Relaxed structures from a DFT study of the etch step (*O)3SiF + ClF3(g) → (*O)2SiF2 + *OClF2 (ClF3 breaking the Si-O back bond) on amorphous SiO2 with 4.1 OH per nm²

They can include metastable forms, forms that only their symmetry keeps from distorting, and reference structures, such as a clean host or a free molecule. Many lattices were held, and may come from another functional. Learned potentials proposed many of the starting structures, and made any amorphous part.

A slab (1 Cl, 4 F, 11 H, 59 O and 29 Si atoms), relaxed in r2SCAN+rVV10 with the first 34 atoms held:
104
Lattice="12.0481 0 0 -0.1842 12.0409 0 0 0 27.5" pbc="T T F"
H 6.495 8.504 6
H 1.397 2.37 6.221
H 5.891 4.253 6.189
H 11.44 11.547 6.235
O 0.269 11.591 6.618
O 0.771 2.226 6.933
O 8.161 3.645 7.092
H 10.633 4.226 7.212
Si 6.606 3.958 7.436
Si 6.571 8.685 7.449
Si 0.771 0.764 7.654
O 7.192 10.182 7.743
H 2.94 4.14 7.884
Si 9.444 3.98 8.027
O 5.941 2.668 8.148
O 7.549 7.546 8.092
O 5.076 8.57 8.086
O 2.237 0.405 8.21
O 6.488 5.182 8.481
O 9.145 0.083 8.704
O 11.695 0.874 8.784
O 9.067 5.368 8.81
O 3.884 10.753 8.875
O 9.703 2.679 8.951
Si 7.654 6.183 8.968
Si 7.948 10.878 9
Si 3.326 0.06 9.347
Si 10.2 1.178 9.301
Si 4.285 9.267 9.312
O 8.806 9.659 9.647
O 2.968 8.441 9.835
O 6.863 11.426 10.101
O 5.329 9.28 10.562
O 2.308 11.819 10.685
Si 3.016 4.296 9.328
O 3.005 5.892 9.456
O 4.475 1.162 9.664
Si 5.365 2.516 9.67
O 4.392 3.753 9.973
O 1.817 3.58 10.156
O 7.313 6.42 10.531
Si 2.846 7.018 10.573
O 6.527 2.612 10.824
O 10.327 1.084 10.904
Si 9.203 9.467 11.212
O 1.404 6.779 11.278
O 11.734 3.259 11.533
O 10.693 9.981 11.487
O 4.131 7.031 11.573
Si 1.305 3.305 11.671
O 8.995 7.957 11.711
Si 7.104 11.477 11.704
O 9.04 3.172 11.782
Si 10.457 2.355 11.911
Si 4.955 8.399 11.91
Si 7.609 2.434 12.016
Si 7.649 7.08 11.96
Si 2.012 0.277 12.145
O 7.932 0.855 12.097
O 8.192 10.366 12.104
O 1.954 1.91 12.229
O 0.334 11.777 12.366
O 6.403 7.996 12.491
F 4.882 4.367 12.644
O 1.683 4.565 12.647
Si 1.166 6.115 12.748
O 5.854 11.282 12.713
Si 11.443 10.551 12.8
O 3.965 9.251 12.856
O 7.932 6.032 13.15
O 11.703 6.146 13.338
O 2.763 11.614 13.273
O 10.727 1.818 13.4
O 0.243 9.298 13.35
O 7.179 2.764 13.571
O 1.964 7.164 13.714
O 10.375 11.196 13.865
Si 3.356 10.263 13.965
Cl 5.228 4.525 14.323
F 4.081 5.653 14.411
Si 1.162 8.432 14.378
H 8.01 10.334 14.437
Si 5.953 11.228 14.361
Si 10.388 0.663 14.474
Si 8.235 6.444 14.715
O 9.692 7.164 14.726
Si 7.461 1.771 14.85
O 7.14 10.226 14.844
O 6.28 0.692 14.917
O 8.846 0.953 14.893
Si 11.186 6.563 14.851
O 2.274 9.484 14.891
O 4.567 10.674 14.942
H 7.026 8.32 15.153
O 7.088 7.371 15.345
O 0.135 7.735 15.419
O 8.386 5.085 15.592
O 11.386 0.729 15.737
O 11.214 5.276 15.826
F 5.503 4.763 16.03
H 10.328 4.949 16.049
F 7.358 2.658 16.145
H 7.611 4.761 16.068
H 11.522 1.566 16.187

A slab (1 Cl, 4 F, 11 H, 59 O and 29 Si atoms), relaxed in r2SCAN+rVV10 with the first 34 atoms held:
104
Lattice="12.0481 0 0 -0.1842 12.0409 0 0 0 27.5" pbc="T T F"
H 6.495 8.504 6
H 1.397 2.37 6.221
H 5.891 4.253 6.189
H 11.44 11.547 6.235
O 0.269 11.591 6.618
O 0.771 2.226 6.933
O 8.161 3.645 7.092
H 10.633 4.226 7.212
Si 6.606 3.958 7.436
Si 6.571 8.685 7.449
Si 0.771 0.764 7.654
O 7.192 10.182 7.743
H 2.94 4.14 7.884
Si 9.444 3.98 8.027
O 5.941 2.668 8.148
O 7.549 7.546 8.092
O 5.076 8.57 8.086
O 2.237 0.405 8.21
O 6.488 5.182 8.481
O 9.145 0.083 8.704
O 11.695 0.874 8.784
O 9.067 5.368 8.81
O 3.884 10.753 8.875
O 9.703 2.679 8.951
Si 7.654 6.183 8.968
Si 7.948 10.878 9
Si 3.326 0.06 9.347
Si 10.2 1.178 9.301
Si 4.285 9.267 9.312
O 8.806 9.659 9.647
O 2.968 8.441 9.835
O 6.863 11.426 10.101
O 5.329 9.28 10.562
O 2.308 11.819 10.685
Si 2.997 4.295 9.329
O 2.988 5.891 9.466
O 4.477 1.165 9.668
Si 5.36 2.525 9.667
O 4.371 3.751 9.981
O 1.797 3.581 10.157
O 7.313 6.438 10.525
Si 2.841 7.024 10.578
O 6.522 2.685 10.814
O 10.378 1.115 10.902
Si 9.209 9.485 11.213
O 1.405 6.787 11.3
O 10.698 10.007 11.478
O 11.75 3.282 11.607
O 4.13 7.033 11.575
Si 1.319 3.306 11.686
O 9.012 7.971 11.716
Si 7.12 11.499 11.71
O 9.067 3.191 11.831
O 7.992 0.885 11.897
Si 4.968 8.398 11.91
Si 7.638 2.431 11.964
Si 10.48 2.351 11.954
Si 7.667 7.091 11.952
O 8.191 10.371 12.106
Si 2.033 0.278 12.151
O 1.984 1.915 12.229
O 0.36 11.778 12.383
F 5.261 4.758 12.539
O 6.411 7.984 12.497
O 1.749 4.568 12.648
Si 1.2 6.108 12.767
O 3.986 9.268 12.842
Si 11.452 10.561 12.799
O 5.927 11.398 12.8
O 7.97 6.006 13.096
O 0.256 9.287 13.317
O 2.804 11.633 13.271
O 10.749 1.775 13.428
O 11.745 6.096 13.386
O 7.08 2.698 13.506
O 1.988 7.16 13.738
O 10.397 11.181 13.878
Cl 5.496 4.078 14.023
Si 3.393 10.277 13.962
Si 10.177 0.633 14.433
Si 1.18 8.452 14.36
O 8.58 0.836 14.464
Si 6.001 11.253 14.455
H 8.034 10.343 14.557
Si 8.276 6.275 14.682
F 4.332 4.973 14.777
O 9.721 7.014 14.816
Si 11.25 6.538 14.898
O 2.286 9.504 14.87
O 7.144 10.176 14.891
Si 7.339 1.849 15.012
O 4.596 10.644 14.951
O 6.241 0.661 15.152
H 7.09 8.131 15.235
O 8.297 4.78 15.287
O 7.14 7.174 15.384
O 0.149 7.774 15.417
F 6.099 3.002 15.638
O 10.858 0.765 15.893
O 11.316 5.296 15.939
H 8.558 4.615 16.196
F 8.187 2.314 16.304
H 0.12 5.031 16.293
H 10.409 1.352 16.508

A slab (1 Cl, 4 F, 11 H, 59 O and 29 Si atoms), relaxed in r2SCAN+rVV10 with the first 34 atoms held:
104
Lattice="12.0481 0 0 -0.1842 12.0409 0 0 0 27.5" pbc="T T F"
H 6.495 8.504 6
H 1.397 2.37 6.221
H 5.891 4.253 6.189
H 11.44 11.547 6.235
O 0.269 11.591 6.618
O 0.771 2.226 6.933
O 8.161 3.645 7.092
H 10.633 4.226 7.212
Si 6.606 3.958 7.436
Si 6.571 8.685 7.449
Si 0.771 0.764 7.654
O 7.192 10.182 7.743
H 2.94 4.14 7.884
Si 9.444 3.98 8.027
O 5.941 2.668 8.148
O 7.549 7.546 8.092
O 5.076 8.57 8.086
O 2.237 0.405 8.21
O 6.488 5.182 8.481
O 9.145 0.083 8.704
O 11.695 0.874 8.784
O 9.067 5.368 8.81
O 3.884 10.753 8.875
O 9.703 2.679 8.951
Si 7.654 6.183 8.968
Si 7.948 10.878 9
Si 3.326 0.06 9.347
Si 10.2 1.178 9.301
Si 4.285 9.267 9.312
O 8.806 9.659 9.647
O 2.968 8.441 9.835
O 6.863 11.426 10.101
O 5.329 9.28 10.562
O 2.308 11.819 10.685
Si 2.995 4.294 9.329
O 2.985 5.89 9.464
O 4.477 1.166 9.669
Si 5.36 2.527 9.667
O 4.369 3.751 9.981
O 1.795 3.58 10.157
O 7.311 6.44 10.523
Si 2.842 7.023 10.576
O 6.52 2.69 10.817
O 10.378 1.115 10.902
Si 9.208 9.484 11.213
O 1.407 6.788 11.3
O 10.698 10.006 11.478
O 11.75 3.28 11.61
O 4.132 7.032 11.572
Si 1.319 3.304 11.686
O 9.01 7.971 11.717
Si 7.119 11.499 11.709
O 9.066 3.189 11.837
O 7.99 0.885 11.893
Si 4.968 8.397 11.91
Si 10.478 2.349 11.957
Si 7.635 2.431 11.968
Si 7.666 7.091 11.951
O 8.192 10.371 12.107
Si 2.033 0.277 12.151
O 1.984 1.913 12.23
O 0.361 11.776 12.383
O 6.411 7.983 12.499
O 1.752 4.566 12.648
F 5.19 4.759 12.581
Si 1.203 6.106 12.765
O 3.982 9.264 12.841
Si 11.453 10.558 12.799
O 5.927 11.394 12.8
O 7.969 5.997 13.087
O 0.255 9.282 13.315
O 2.804 11.631 13.271
O 10.748 1.771 13.431
O 11.747 6.09 13.383
O 7.076 2.69 13.509
O 1.989 7.157 13.739
O 10.402 11.177 13.881
Si 3.391 10.274 13.961
Cl 5.471 4.059 14.05
Si 10.175 0.628 14.434
Si 1.178 8.448 14.359
O 8.577 0.823 14.458
H 8.029 10.329 14.545
Si 6 11.245 14.455
Si 8.281 6.248 14.674
F 4.31 4.916 14.845
O 9.718 7.002 14.818
Si 11.25 6.53 14.894
O 2.283 9.503 14.87
O 7.142 10.168 14.89
Si 7.34 1.837 15.007
O 4.595 10.638 14.95
O 6.239 0.653 15.153
H 7.08 8.084 15.242
O 8.323 4.748 15.266
O 7.133 7.127 15.383
O 0.146 7.767 15.413
F 6.099 2.993 15.647
O 10.846 0.768 15.898
O 11.308 5.283 15.931
H 8.724 4.565 16.119
H 0.112 4.942 16.209
F 8.188 2.297 16.301
H 10.365 1.322 16.521

A slab (1 Cl, 4 F, 11 H, 59 O and 29 Si atoms), relaxed in r2SCAN+rVV10 with the first 34 atoms held:
104
Lattice="12.0481 0 0 -0.1842 12.0409 0 0 0 27.5" pbc="T T F"
H 6.495 8.504 6
H 1.397 2.37 6.221
H 5.891 4.253 6.189
H 11.44 11.547 6.235
O 0.269 11.591 6.618
O 0.771 2.226 6.933
O 8.161 3.645 7.092
H 10.633 4.226 7.212
Si 6.606 3.958 7.436
Si 6.571 8.685 7.449
Si 0.771 0.764 7.654
O 7.192 10.182 7.743
H 2.94 4.14 7.884
Si 9.444 3.98 8.027
O 5.941 2.668 8.148
O 7.549 7.546 8.092
O 5.076 8.57 8.086
O 2.237 0.405 8.21
O 6.488 5.182 8.481
O 9.145 0.083 8.704
O 11.695 0.874 8.784
O 9.067 5.368 8.81
O 3.884 10.753 8.875
O 9.703 2.679 8.951
Si 7.654 6.183 8.968
Si 7.948 10.878 9
Si 3.326 0.06 9.347
Si 10.2 1.178 9.301
Si 4.285 9.267 9.312
O 8.806 9.659 9.647
O 2.968 8.441 9.835
O 6.863 11.426 10.101
O 5.329 9.28 10.562
O 2.308 11.819 10.685
Si 2.937 4.276 9.35
O 2.952 5.874 9.487
Si 5.334 2.527 9.642
O 4.479 1.154 9.66
O 4.314 3.719 9.997
O 1.714 3.583 10.186
O 7.349 6.455 10.529
Si 2.863 7.023 10.591
O 6.574 2.689 10.673
O 10.267 1.036 10.904
Si 9.272 9.511 11.195
O 1.46 6.801 11.368
O 10.813 9.906 11.393
O 4.181 7.033 11.548
Si 1.277 3.258 11.73
Si 7.155 11.531 11.706
O 11.715 3.069 11.775
O 9.015 8.028 11.756
O 9.04 3.143 11.876
Si 4.994 8.399 11.915
Si 10.375 2.203 12.034
Si 7.533 2.531 11.964
Si 7.695 7.107 11.959
O 7.791 0.957 12.14
O 8.365 10.526 12.077
Si 2.059 0.281 12.153
O 2.034 1.905 12.241
O 0.367 11.792 12.329
O 6.442 8 12.499
O 1.663 4.531 12.675
Si 11.633 10.43 12.681
Si 1.23 6.093 12.816
O 5.974 11.18 12.759
O 4.031 9.241 12.899
O 7.999 6.007 13.088
O 0.598 9.239 13.075
F 4.448 3.097 13.159
O 6.821 3.064 13.329
O 2.819 11.619 13.271
O 11.754 6.167 13.388
O 10.415 1.501 13.483
Cl 5.581 4.237 13.544
O 2.046 7.078 13.839
F 4.221 5.305 13.854
O 10.635 10.876 13.89
Si 3.453 10.3 13.98
Si 1.298 8.452 14.319
H 8.002 9.82 14.377
Si 6.146 11.052 14.385
Si 10.719 0.333 14.551
Si 8.322 6.181 14.687
O 9.706 7.04 14.825
O 7.132 9.817 14.799
Si 11.262 6.648 14.885
O 2.368 9.513 14.911
O 4.665 10.762 14.946
O 6.905 0.378 15.034
O 8.469 4.663 15.191
O 0.057 0.744 15.284
H 7.001 7.898 15.314
O 0.108 7.964 15.31
O 7.134 6.949 15.457
O 9.5 0.248 15.611
H 0.367 0.206 16.016
O 11.417 5.471 15.988
Si 8.049 0.677 16.126
H 8.665 4.45 16.105
H 0.246 5.166 16.231
F 8.018 2.204 16.492
F 7.562 11.931 17.453

A slab (1 Cl, 4 F, 11 H, 59 O and 29 Si atoms), relaxed in r2SCAN+rVV10 with the first 34 atoms held:
104
Lattice="12.0481 0 0 -0.1842 12.0409 0 0 0 27.5" pbc="T T F"
H 6.495 8.504 6
H 1.397 2.37 6.221
H 5.891 4.253 6.189
H 11.44 11.547 6.235
O 0.269 11.591 6.618
O 0.771 2.226 6.933
O 8.161 3.645 7.092
H 10.633 4.226 7.212
Si 6.606 3.958 7.436
Si 6.571 8.685 7.449
Si 0.771 0.764 7.654
O 7.192 10.182 7.743
H 2.94 4.14 7.884
Si 9.444 3.98 8.027
O 5.941 2.668 8.148
O 7.549 7.546 8.092
O 5.076 8.57 8.086
O 2.237 0.405 8.21
O 6.488 5.182 8.481
O 9.145 0.083 8.704
O 11.695 0.874 8.784
O 9.067 5.368 8.81
O 3.884 10.753 8.875
O 9.703 2.679 8.951
Si 7.654 6.183 8.968
Si 7.948 10.878 9
Si 3.326 0.06 9.347
Si 10.2 1.178 9.301
Si 4.285 9.267 9.312
O 8.806 9.659 9.647
O 2.968 8.441 9.835
O 6.863 11.426 10.101
O 5.329 9.28 10.562
O 2.308 11.819 10.685
Si 3.016 4.296 9.326
O 3.018 5.894 9.468
O 4.471 1.165 9.66
Si 5.363 2.515 9.664
O 4.391 3.756 9.97
O 1.81 3.594 10.149
O 7.308 6.417 10.537
Si 2.82 7.023 10.571
O 6.531 2.626 10.799
O 10.328 1.081 10.903
Si 9.206 9.476 11.214
O 1.369 6.793 11.253
O 11.723 3.268 11.519
O 10.693 9.988 11.498
O 4.106 7.031 11.603
O 9.042 3.178 11.742
Si 1.29 3.314 11.662
O 9 7.956 11.704
Si 7.105 11.473 11.716
Si 10.451 2.357 11.905
Si 4.946 8.426 11.917
Si 7.611 2.445 11.991
Si 7.653 7.094 11.957
Si 2.002 0.289 12.14
O 7.918 0.864 12.096
O 8.189 10.359 12.09
O 1.945 1.924 12.214
O 0.325 11.793 12.354
O 6.386 7.988 12.487
O 1.657 4.593 12.627
Si 1.121 6.138 12.729
O 5.865 11.256 12.734
F 4.49 3.874 12.799
O 3.942 9.275 12.837
Si 11.417 10.589 12.816
O 7.917 6.053 13.167
O 11.673 6.166 13.343
O 2.752 11.637 13.273
O 10.712 1.844 13.399
O 0.221 9.337 13.381
O 7.167 2.833 13.512
Cl 4.585 5.338 13.654
O 1.941 7.185 13.677
O 10.357 11.256 13.861
Si 3.357 10.292 13.962
Si 1.163 8.459 14.372
Si 5.973 11.258 14.393
Si 10.331 0.705 14.488
Si 8.273 6.482 14.711
F 4.701 6.803 14.665
Si 7.4 1.853 14.796
O 9.717 7.197 14.764
O 6.241 0.757 14.873
O 8.817 1.107 14.924
Si 11.206 6.584 14.876
O 2.287 9.492 14.884
O 4.565 10.694 14.936
F 4.98 4.5 14.982
H 7.271 9.483 15.007
O 7.234 10.455 14.957
H 6.277 7.388 15.127
O 7.22 7.589 15.263
O 0.168 7.744 15.431
O 8.429 5.159 15.631
O 11.324 0.764 15.759
H 7.736 4.503 15.777
O 11.253 5.3 15.853
F 7.219 2.81 16.054
H 10.373 4.952 16.06
H 11.359 1.564 16.287

A slab (1 Cl, 4 F, 11 H, 59 O and 29 Si atoms), relaxed in r2SCAN+rVV10 with the first 34 atoms held:
104
Lattice="12.0481 0 0 -0.1842 12.0409 0 0 0 27.5" pbc="T T F"
H 6.495 8.504 6
H 1.397 2.37 6.221
H 5.891 4.253 6.189
H 11.44 11.547 6.235
O 0.269 11.591 6.618
O 0.771 2.226 6.933
O 8.161 3.645 7.092
H 10.633 4.226 7.212
Si 6.606 3.958 7.436
Si 6.571 8.685 7.449
Si 0.771 0.764 7.654
O 7.192 10.182 7.743
H 2.94 4.14 7.884
Si 9.444 3.98 8.027
O 5.941 2.668 8.148
O 7.549 7.546 8.092
O 5.076 8.57 8.086
O 2.237 0.405 8.21
O 6.488 5.182 8.481
O 9.145 0.083 8.704
O 11.695 0.874 8.784
O 9.067 5.368 8.81
O 3.884 10.753 8.875
O 9.703 2.679 8.951
Si 7.654 6.183 8.968
Si 7.948 10.878 9
Si 3.326 0.06 9.347
Si 10.2 1.178 9.301
Si 4.285 9.267 9.312
O 8.806 9.659 9.647
O 2.968 8.441 9.835
O 6.863 11.426 10.101
O 5.329 9.28 10.562
O 2.308 11.819 10.685
Si 3.02 4.299 9.329
O 3.012 5.895 9.46
O 4.473 1.163 9.663
Si 5.366 2.515 9.669
O 4.397 3.756 9.97
O 1.823 3.591 10.164
O 7.311 6.421 10.532
Si 2.846 7.019 10.577
O 6.531 2.61 10.815
O 10.333 1.083 10.903
Si 9.2 9.467 11.214
O 1.404 6.782 11.282
O 11.734 3.263 11.527
O 10.687 9.985 11.498
O 4.13 7.032 11.584
Si 1.304 3.31 11.675
O 8.994 7.956 11.714
Si 7.105 11.482 11.703
O 9.045 3.177 11.758
Si 10.457 2.36 11.904
Si 4.954 8.407 11.911
Si 7.617 2.436 12.005
Si 7.646 7.082 11.961
Si 2.009 0.279 12.144
O 7.943 0.855 12.088
O 8.185 10.361 12.105
O 1.949 1.912 12.228
O 0.329 11.783 12.369
O 6.4 7.999 12.492
F 4.632 4.23 12.687
O 1.666 4.57 12.66
O 5.853 11.289 12.71
Si 1.156 6.121 12.752
Si 11.433 10.564 12.81
O 3.962 9.256 12.856
O 7.911 6.034 13.156
O 11.69 6.166 13.334
O 2.758 11.617 13.274
O 10.717 1.832 13.397
O 0.238 9.312 13.364
O 7.187 2.776 13.545
O 1.961 7.162 13.723
O 10.36 11.217 13.869
Si 3.354 10.268 13.966
Cl 4.931 4.693 14.313
Si 1.159 8.436 14.382
H 8.01 10.347 14.431
Si 5.952 11.24 14.357
Si 10.371 0.686 14.479
F 4.508 3.191 14.737
Si 8.22 6.451 14.72
O 9.677 7.171 14.73
Si 7.439 1.804 14.831
O 7.141 10.24 14.841
O 6.276 0.704 14.909
O 8.835 0.998 14.911
Si 11.174 6.574 14.851
O 2.277 9.482 14.893
O 4.569 10.679 14.939
H 7.028 8.341 15.148
O 7.071 7.389 15.334
O 0.127 7.742 15.421
O 8.384 5.105 15.608
O 11.374 0.749 15.738
O 11.206 5.283 15.822
H 7.612 4.681 16
F 5.246 4.985 15.985
H 10.322 4.955 16.046
F 7.297 2.71 16.115
H 11.499 1.581 16.2

A slab (1 Cl, 4 F, 11 H, 59 O and 29 Si atoms), relaxed in r2SCAN+rVV10 with the first 34 atoms held:
104
Lattice="12.0481 0 0 -0.1842 12.0409 0 0 0 27.5" pbc="T T F"
H 6.495 8.504 6
H 1.397 2.37 6.221
H 5.891 4.253 6.189
H 11.44 11.547 6.235
O 0.269 11.591 6.618
O 0.771 2.226 6.933
O 8.161 3.645 7.092
H 10.633 4.226 7.212
Si 6.606 3.958 7.436
Si 6.571 8.685 7.449
Si 0.771 0.764 7.654
O 7.192 10.182 7.743
H 2.94 4.14 7.884
Si 9.444 3.98 8.027
O 5.941 2.668 8.148
O 7.549 7.546 8.092
O 5.076 8.57 8.086
O 2.237 0.405 8.21
O 6.488 5.182 8.481
O 9.145 0.083 8.704
O 11.695 0.874 8.784
O 9.067 5.368 8.81
O 3.884 10.753 8.875
O 9.703 2.679 8.951
Si 7.654 6.183 8.968
Si 7.948 10.878 9
Si 3.326 0.06 9.347
Si 10.2 1.178 9.301
Si 4.285 9.267 9.312
O 8.806 9.659 9.647
O 2.968 8.441 9.835
O 6.863 11.426 10.101
O 5.329 9.28 10.562
O 2.308 11.819 10.685
Si 3.017 4.298 9.326
O 3.029 5.896 9.46
O 4.472 1.163 9.659
Si 5.362 2.515 9.665
O 4.39 3.754 9.974
O 1.808 3.604 10.151
O 7.31 6.438 10.528
Si 2.832 7.022 10.566
O 6.53 2.619 10.802
O 10.325 1.087 10.904
O 1.38 6.792 11.242
Si 9.193 9.474 11.217
O 11.72 3.268 11.52
O 10.672 10.015 11.49
O 4.118 7.029 11.596
Si 1.288 3.32 11.663
O 8.999 7.963 11.729
Si 7.093 11.487 11.706
O 9.033 3.181 11.754
Si 10.444 2.365 11.907
Si 4.959 8.419 11.924
Si 7.604 2.444 12.001
Si 7.659 7.077 11.966
Si 1.998 0.295 12.137
O 7.929 0.862 12.091
O 8.166 10.356 12.105
O 1.947 1.93 12.211
O 0.309 11.825 12.349
O 6.398 7.973 12.505
O 1.642 4.599 12.63
Si 1.11 6.146 12.716
O 5.838 11.289 12.702
O 3.949 9.274 12.837
Si 11.412 10.609 12.8
F 4.449 3.814 12.864
O 7.928 5.971 13.103
O 11.65 6.195 13.295
O 0.23 9.363 13.344
O 2.737 11.627 13.268
O 10.704 1.85 13.404
O 7.139 2.806 13.52
Cl 4.545 5.329 13.649
O 1.915 7.191 13.678
O 10.335 11.254 13.853
Si 3.348 10.283 13.96
H 7.929 10.203 14.313
Si 1.14 8.473 14.355
Si 5.944 11.257 14.358
Si 10.322 0.711 14.485
F 4.661 6.842 14.567
Si 8.341 6.106 14.683
Si 7.378 1.832 14.805
O 9.669 7.035 14.776
O 6.216 0.74 14.881
O 8.792 1.065 14.907
Si 11.213 6.567 14.854
O 2.271 9.492 14.88
O 7.15 10.324 14.866
O 4.553 10.699 14.933
F 4.867 4.555 15.029
H 6.307 6.965 15.235
O 8.816 4.651 15.257
O 0.103 7.792 15.393
O 7.163 6.694 15.593
O 11.309 0.751 15.758
H 8.167 4.195 15.809
O 11.434 5.295 15.823
H 10.636 4.745 15.857
F 7.208 2.745 16.095
H 11.377 1.548 16.288

A slab (1 Cl, 4 F, 11 H, 59 O and 29 Si atoms), relaxed in r2SCAN+rVV10 with the first 34 atoms held:
104
Lattice="12.0481 0 0 -0.1842 12.0409 0 0 0 27.5" pbc="T T F"
H 6.495 8.504 6
H 1.397 2.37 6.221
H 5.891 4.253 6.189
H 11.44 11.547 6.235
O 0.269 11.591 6.618
O 0.771 2.226 6.933
O 8.161 3.645 7.092
H 10.633 4.226 7.212
Si 6.606 3.958 7.436
Si 6.571 8.685 7.449
Si 0.771 0.764 7.654
O 7.192 10.182 7.743
H 2.94 4.14 7.884
Si 9.444 3.98 8.027
O 5.941 2.668 8.148
O 7.549 7.546 8.092
O 5.076 8.57 8.086
O 2.237 0.405 8.21
O 6.488 5.182 8.481
O 9.145 0.083 8.704
O 11.695 0.874 8.784
O 9.067 5.368 8.81
O 3.884 10.753 8.875
O 9.703 2.679 8.951
Si 7.654 6.183 8.968
Si 7.948 10.878 9
Si 3.326 0.06 9.347
Si 10.2 1.178 9.301
Si 4.285 9.267 9.312
O 8.806 9.659 9.647
O 2.968 8.441 9.835
O 6.863 11.426 10.101
O 5.329 9.28 10.562
O 2.308 11.819 10.685
Si 3.011 4.296 9.329
O 3 5.892 9.458
O 4.472 1.164 9.66
Si 5.361 2.518 9.669
O 4.384 3.752 9.988
O 1.806 3.585 10.152
O 7.317 6.437 10.526
Si 2.85 7.019 10.574
O 6.521 2.617 10.818
O 10.327 1.091 10.905
Si 9.207 9.479 11.213
O 1.408 6.791 11.285
O 11.726 3.268 11.539
O 10.685 10.022 11.495
O 4.143 7.019 11.569
Si 1.296 3.31 11.67
O 9.013 7.968 11.716
Si 7.1 11.478 11.703
O 9.027 3.172 11.782
Si 10.445 2.363 11.913
Si 4.967 8.392 11.91
Si 7.594 2.435 12.021
Si 7.669 7.083 11.957
Si 2.016 0.284 12.145
O 7.926 0.854 12.094
O 8.188 10.365 12.106
O 1.957 1.919 12.221
O 0.334 11.802 12.386
O 6.416 7.988 12.496
O 1.687 4.572 12.642
O 5.851 11.256 12.704
Si 1.168 6.121 12.752
O 3.961 9.237 12.848
Si 11.421 10.593 12.817
O 7.978 6.004 13.103
O 11.704 6.142 13.349
O 2.777 11.617 13.263
O 10.716 1.834 13.403
O 0.217 9.329 13.36
O 7.11 2.772 13.54
O 1.95 7.177 13.725
O 10.348 11.244 13.879
Si 3.364 10.262 13.953
Si 1.151 8.461 14.368
H 7.996 10.274 14.371
Si 5.961 11.204 14.352
Si 10.334 0.711 14.495
Si 8.263 6.271 14.69
Si 7.38 1.819 14.835
O 9.706 7.022 14.814
O 7.152 10.208 14.837
O 6.262 0.671 14.889
O 8.805 1.062 14.921
Si 11.235 6.545 14.881
O 2.27 9.501 14.88
O 4.576 10.646 14.937
H 7.078 8.128 15.246
O 8.334 4.812 15.367
O 7.121 7.172 15.392
O 0.126 7.781 15.425
F 3.976 4.64 15.747
O 11.315 0.772 15.774
O 11.404 5.28 15.886
F 7.139 2.648 16.158
H 11.318 1.577 16.299
H 8.187 4.764 16.319
H 0.165 5.26 16.403
Cl 5.392 4.799 16.708
F 4.786 6.166 17.294
F 6.778 5.06 17.736

A slab (1 F, 11 H, 59 O and 29 Si atoms), relaxed in r2SCAN+rVV10 with the first 34 atoms held:
100
Lattice="12.0481 0 0 -0.1842 12.0409 0 0 0 27.5" pbc="T T F"
H 6.495 8.504 6
H 1.397 2.37 6.221
H 5.891 4.253 6.189
H 11.44 11.547 6.235
O 0.269 11.591 6.618
O 0.771 2.226 6.933
O 8.161 3.645 7.092
H 10.633 4.226 7.212
Si 6.606 3.958 7.436
Si 6.571 8.685 7.449
Si 0.771 0.764 7.654
O 7.192 10.182 7.743
H 2.94 4.14 7.884
Si 9.444 3.98 8.027
O 5.941 2.668 8.148
O 7.549 7.546 8.092
O 5.076 8.57 8.086
O 2.237 0.405 8.21
O 6.488 5.182 8.481
O 9.145 0.083 8.704
O 11.695 0.874 8.784
O 9.067 5.368 8.81
O 3.884 10.753 8.875
O 9.703 2.679 8.951
Si 7.654 6.183 8.968
Si 7.948 10.878 9
Si 3.326 0.06 9.347
Si 10.2 1.178 9.301
Si 4.285 9.267 9.312
O 8.806 9.659 9.647
O 2.968 8.441 9.835
O 6.863 11.426 10.101
O 5.329 9.28 10.562
O 2.308 11.819 10.685
Si 3.012 4.296 9.329
O 2.998 5.892 9.459
O 4.471 1.166 9.66
Si 5.361 2.518 9.665
O 4.386 3.755 9.989
O 1.81 3.582 10.151
O 7.3 6.423 10.531
Si 2.835 7.02 10.573
O 6.53 2.626 10.802
O 10.334 1.084 10.903
Si 9.205 9.473 11.214
O 1.395 6.791 11.283
O 11.732 3.27 11.538
O 10.694 9.982 11.5
O 4.125 7.026 11.575
Si 1.301 3.312 11.67
O 8.993 7.955 11.704
Si 7.106 11.472 11.716
O 9.048 3.175 11.754
Si 10.459 2.356 11.911
Si 4.944 8.403 11.904
Si 7.615 2.442 11.99
Si 7.65 7.085 11.952
Si 2.007 0.283 12.141
O 7.924 0.861 12.09
O 8.186 10.355 12.091
O 1.953 1.917 12.22
O 0.332 11.784 12.364
O 6.382 7.971 12.51
O 1.697 4.577 12.637
O 5.87 11.261 12.74
Si 1.172 6.125 12.757
Si 11.423 10.577 12.818
O 3.965 9.249 12.862
O 7.935 6.027 13.141
O 2.768 11.626 13.264
O 10.721 1.832 13.402
O 11.716 6.146 13.366
O 0.231 9.325 13.377
O 7.151 2.822 13.508
O 1.972 7.182 13.714
O 10.359 11.242 13.861
Si 3.366 10.284 13.962
Si 1.17 8.456 14.379
Si 5.976 11.261 14.397
Si 10.333 0.692 14.486
Si 8.287 6.437 14.685
H 6.337 7.485 14.749
Si 7.4 1.85 14.795
O 9.722 7.168 14.759
O 6.24 0.756 14.884
O 8.816 1.101 14.912
Si 11.223 6.574 14.885
O 2.289 9.499 14.889
O 4.573 10.686 14.941
H 7.298 9.501 15.02
O 7.245 10.467 14.964
O 7.176 7.512 15.221
O 0.165 7.752 15.438
O 8.453 5.129 15.621
O 11.317 0.744 15.764
H 7.753 4.487 15.793
O 11.27 5.303 15.878
F 7.23 2.806 16.055
H 10.393 4.947 16.08
H 11.368 1.549 16.284
